Relaxed structures: Fm-3m Au(111) on I4/mmm KAgO(101)

8 cells of Au(111) on 1 of KAgO(101), with [21-3] along [1-1-1]; the film is strained by −3.0% and −4.0% in the plane and +4.6% along its normal. The learned potential PET-MAD placed the film on the substrate, for up to three pairs of terminations. DFT then relaxed up to 6 Å on each side of the interface, with the rest of the substrate held and the rest of the film rigid, and the same atoms of each slab alone.

The interface (16 Ag, 40 Au, 16 K and 16 O atoms), relaxed in r2SCAN+rVV10:
88
Lattice="7.4203 0 0 0.9846 7.3546 0 0 0 44.8" pbc="T T F"
K 4.741 2.208 7.072
O 5.081 4.41 8.036
Ag 5.001 6.348 8.608
K 1.494 1.378 8.671
Ag 6.958 4.114 8.738
O 4.003 0.964 9.24
O 1.416 3.82 9.471
Ag 5.897 0.684 10.024
Ag 1.417 5.769 10.101
K 3.861 3.48 10.226
O 0.369 0.362 10.766
K 2.867 0.197 11.721
K 0.546 2.823 11.781
O 3.017 2.64 12.705
K 7.969 6.973 13.256
Ag 4.923 2.365 13.399
Ag 2.998 4.565 13.399
O 6.829 2.129 14.106
O 3.017 6.486 14.106
Ag 6.848 4.05 14.814
Ag 4.923 6.25 14.814
K 1.877 1.642 14.956
O 6.829 5.976 15.507
K 6 1.09 16.471
K 1.877 5.802 16.471
O 1.048 0.917 17.436
K 6 5.25 17.987
Ag 2.954 0.642 18.129
Ag 1.029 2.842 18.129
O 4.86 0.406 18.837
O 1.048 4.763 18.837
Ag 4.879 2.327 19.544
Ag 2.954 4.527 19.544
K 8.312 7.274 19.686
O 4.851 4.237 20.27
K 5.07 6.714 21.158
K 7.326 4.06 21.263
O 7.508 6.569 22.157
Ag 2.051 6.45 22.682
K 3.981 3.404 22.753
Ag 6.417 1.133 22.887
O 3.95 6.158 23.421
O 6.362 3.043 23.592
K 6.315 5.566 24.417
Ag 2.846 0.556 24.522
Ag 0.568 2.555 24.78
K 2.65 4.913 25.181
O 2.613 2.441 25.272
Au 0.584 0.723 27.499
Au 5.371 1.628 27.51
Au 4.24 7.139 27.502
Au 2.71 2.545 27.586
Au 7.447 3.486 27.55
Au 6.894 6.245 27.626
Au 4.803 4.401 27.69
Au 2.103 5.364 27.981
Au 2.14 0.981 30.08
Au 6.894 1.91 30.14
Au 4.237 2.813 30.124
Au 4.797 0.078 30.152
Au 1.585 3.707 30.206
Au 6.363 4.659 30.204
Au 3.718 5.591 30.272
Au 1.008 6.532 30.29
Au 6.403 0.353 32.684
Au 3.743 1.272 32.684
Au 1.084 2.191 32.684
Au 5.845 3.111 32.684
Au 3.185 4.03 32.684
Au 7.946 4.949 32.684
Au 5.286 5.869 32.684
Au 2.627 6.788 32.684
Au 0.572 0.654 35.177
Au 5.332 1.573 35.177
Au 2.673 2.493 35.177
Au 7.433 3.412 35.177
Au 4.774 4.331 35.177
Au 2.114 5.25 35.177
Au 6.875 6.17 35.177
Au 4.215 7.089 35.177
Au 4.821 0.042 37.734
Au 2.161 0.962 37.734
Au 6.922 1.881 37.734
Au 4.262 2.8 37.734
Au 1.603 3.72 37.734
Au 6.364 4.639 37.734
Au 3.704 5.558 37.734
Au 1.045 6.478 37.734

The slab of I4/mmm KAgO(101) alone (16 Ag, 16 K and 16 O atoms), relaxed in r2SCAN+rVV10:
48
Lattice="7.4203 0 0 0.9846 7.3546 0 0 0 32" pbc="T T F"
K 4.741 2.208 6.603
O 5.081 4.41 7.567
Ag 5.001 6.348 8.139
K 1.494 1.378 8.202
Ag 6.958 4.114 8.269
O 4.003 0.964 8.771
O 1.416 3.82 9.002
Ag 5.897 0.684 9.555
Ag 1.417 5.769 9.632
K 3.861 3.48 9.757
O 0.369 0.362 10.297
K 2.867 0.197 11.252
K 0.546 2.823 11.312
O 3.017 2.64 12.236
K 7.969 6.973 12.787
Ag 4.923 2.365 12.93
Ag 2.998 4.565 12.93
O 6.829 2.129 13.637
O 3.017 6.486 13.637
Ag 6.848 4.05 14.345
Ag 4.923 6.25 14.345
K 1.877 1.642 14.487
O 6.829 5.976 15.038
K 6 1.09 16.002
K 1.877 5.802 16.002
O 1.048 0.917 16.966
K 6 5.25 17.518
Ag 2.954 0.642 17.66
Ag 1.029 2.842 17.66
O 4.86 0.406 18.367
O 1.048 4.763 18.367
Ag 4.879 2.327 19.075
Ag 2.954 4.527 19.075
K 8.312 7.274 19.217
O 4.857 4.256 19.769
K 7.34 4.066 20.69
K 5.002 6.703 20.754
O 7.508 6.532 21.698
K 4.015 3.409 22.241
Ag 6.472 1.126 22.362
Ag 1.979 6.228 22.444
O 6.473 3.074 22.995
O 3.871 5.941 23.228
Ag 0.922 2.77 23.744
K 6.375 5.52 23.797
Ag 2.861 0.55 23.868
O 2.802 2.484 24.448
K 3.114 4.697 25.357

The strained slab of Fm-3m Au(111) alone (40 Au atoms), relaxed in r2SCAN+rVV10:
40
Lattice="7.4203 0 0 0.9846 7.3546 0 0 0 24" pbc="T T F"
Au 0.554 0.687 6.947
Au 5.316 1.607 6.947
Au 2.655 2.527 6.944
Au 7.416 3.445 6.944
Au 4.757 4.365 6.947
Au 2.098 5.284 6.945
Au 6.858 6.202 6.943
Au 4.199 7.122 6.946
Au 4.801 0.06 9.511
Au 2.141 0.98 9.502
Au 6.901 1.9 9.509
Au 4.242 2.82 9.51
Au 1.582 3.738 9.511
Au 6.343 4.658 9.506
Au 3.684 5.577 9.509
Au 1.024 6.496 9.501
Au 6.391 0.368 12.007
Au 3.731 1.287 12.007
Au 1.072 2.207 12.007
Au 5.832 3.126 12.007
Au 3.173 4.045 12.007
Au 7.934 4.965 12.007
Au 5.274 5.884 12.007
Au 2.615 6.803 12.007
Au 0.559 0.669 14.5
Au 5.32 1.588 14.5
Au 2.66 2.508 14.5
Au 7.421 3.427 14.5
Au 4.762 4.346 14.5
Au 2.102 5.266 14.5
Au 6.863 6.185 14.5
Au 4.203 7.104 14.5
Au 4.808 0.058 17.057
Au 2.149 0.977 17.057
Au 6.91 1.896 17.057
Au 4.25 2.816 17.057
Au 1.591 3.735 17.057
Au 6.351 4.654 17.057
Au 3.692 5.574 17.057
Au 1.032 6.493 17.057
